Relaxed structures: Co3AgPd2Sb6

In Co3AgPd2Sb6, every Pd atom was replaced by Ni, Cu, Pt or Au. Each began in the structure of Co3AgPd2Sb6, and the atoms and the lattice relaxed within its symmetry.

Co3Ni2AgSb6 (R-3), relaxed in PBEsol:
{"group": "R-3", "cell": {"a": 6.837, "c": 15.509}, "sites": [["Ag", "3a", 0, 0, 0], ["Co", "3b", 0, 0, 0.5], ["Co", "6c", 0, 0, 0.1665], ["Ni", "6c", 0, 0, 0.3341], ["Sb", "18f", 0.0021, 0.35, 0.9095]]}

Co3Ni2AgSb6 (R-3), relaxed in r2SCAN+rVV10:
{"group": "R-3", "cell": {"a": 6.853, "c": 15.581}, "sites": [["Ag", "3a", 0, 0, 0], ["Co", "3b", 0, 0, 0.5], ["Co", "6c", 0, 0, 0.1664], ["Ni", "6c", 0, 0, 0.3342], ["Sb", "18f", 0.0021, 0.3503, 0.9091]]}

Co3Cu2AgSb6 (R-3), relaxed in PBEsol:
{"group": "R-3", "cell": {"a": 6.953, "c": 15.603}, "sites": [["Ag", "3a", 0, 0, 0], ["Co", "3b", 0, 0, 0.5], ["Co", "6c", 0, 0, 0.1698], ["Cu", "6c", 0, 0, 0.3344], ["Sb", "18f", 0.0006, 0.3411, 0.9049]]}

Co3Cu2AgSb6 (R-3), relaxed in r2SCAN+rVV10:
{"group": "R-3", "cell": {"a": 6.96, "c": 15.739}, "sites": [["Ag", "3a", 0, 0, 0], ["Co", "3b", 0, 0, 0.5], ["Co", "6c", 0, 0, 0.1696], ["Cu", "6c", 0, 0, 0.3344], ["Sb", "18f", 0.0006, 0.3413, 0.9042]]}

Co3AgPt2Sb6 (R-3), relaxed in PBEsol:
{"group": "R-3", "cell": {"a": 6.939, "c": 15.977}, "sites": [["Ag", "3a", 0, 0, 0], ["Co", "3b", 0, 0, 0.5], ["Co", "6c", 0, 0, 0.1631], ["Pt", "6c", 0, 0, 0.3334], ["Sb", "18f", 0.0022, 0.3427, 0.9047]]}

Co3AgPt2Sb6 (R-3), relaxed in r2SCAN+rVV10:
{"group": "R-3", "cell": {"a": 6.951, "c": 16.034}, "sites": [["Ag", "3a", 0, 0, 0], ["Co", "3b", 0, 0, 0.5], ["Co", "6c", 0, 0, 0.1629], ["Pt", "6c", 0, 0, 0.3336], ["Sb", "18f", 0.0024, 0.3435, 0.9043]]}

Co3AgAu2Sb6 (R-3), relaxed in PBEsol:
{"group": "R-3", "cell": {"a": 7.069, "c": 16.136}, "sites": [["Ag", "3a", 0, 0, 0], ["Au", "6c", 0, 0, 0.3334], ["Co", "3b", 0, 0, 0.5], ["Co", "6c", 0, 0, 0.1662], ["Sb", "18f", 0.0004, 0.3329, 0.2333]]}

Co3AgAu2Sb6 (R-3), relaxed in r2SCAN+rVV10:
{"group": "R-3", "cell": {"a": 7.075, "c": 16.253}, "sites": [["Ag", "3a", 0, 0, 0], ["Au", "6c", 0, 0, 0.3334], ["Co", "3b", 0, 0, 0.5], ["Co", "6c", 0, 0, 0.1661], ["Sb", "18f", 0.0006, 0.3348, 0.8994]]}

Co3Cu2AgSb6 (R-3), held on the lattice of Co3AgPd2Sb6, relaxed in r2SCAN:
{"group": "R-3", "cell": {"a": 6.941, "c": 16.315}, "sites": [["Ag", "3a", 0, 0, 0], ["Co", "3b", 0, 0, 0.5], ["Co", "6c", 0, 0, 0.1688], ["Cu", "6c", 0, 0, 0.3341], ["Sb", "18f", 0.0006, 0.3413, 0.9035]]}

Co3Cu2AgSb6 (R-3), held on the lattice of Co3AgPd2Sb6, relaxed in PBEsol:
{"group": "R-3", "cell": {"a": 6.9, "c": 16.124}, "sites": [["Ag", "3a", 0, 0, 0], ["Co", "3b", 0, 0, 0.5], ["Co", "6c", 0, 0, 0.1688], ["Cu", "6c", 0, 0, 0.3341], ["Sb", "18f", 0.0007, 0.3412, 0.9045]]}

Co3Cu2AgSb6 (R-3), held on the lattice of Co3AgPd2Sb6, relaxed in r2SCAN+rVV10:
{"group": "R-3", "cell": {"a": 6.913, "c": 16.236}, "sites": [["Ag", "3a", 0, 0, 0], ["Co", "3b", 0, 0, 0.5], ["Co", "6c", 0, 0, 0.1687], ["Cu", "6c", 0, 0, 0.3341], ["Sb", "18f", 0.0006, 0.3413, 0.9038]]}
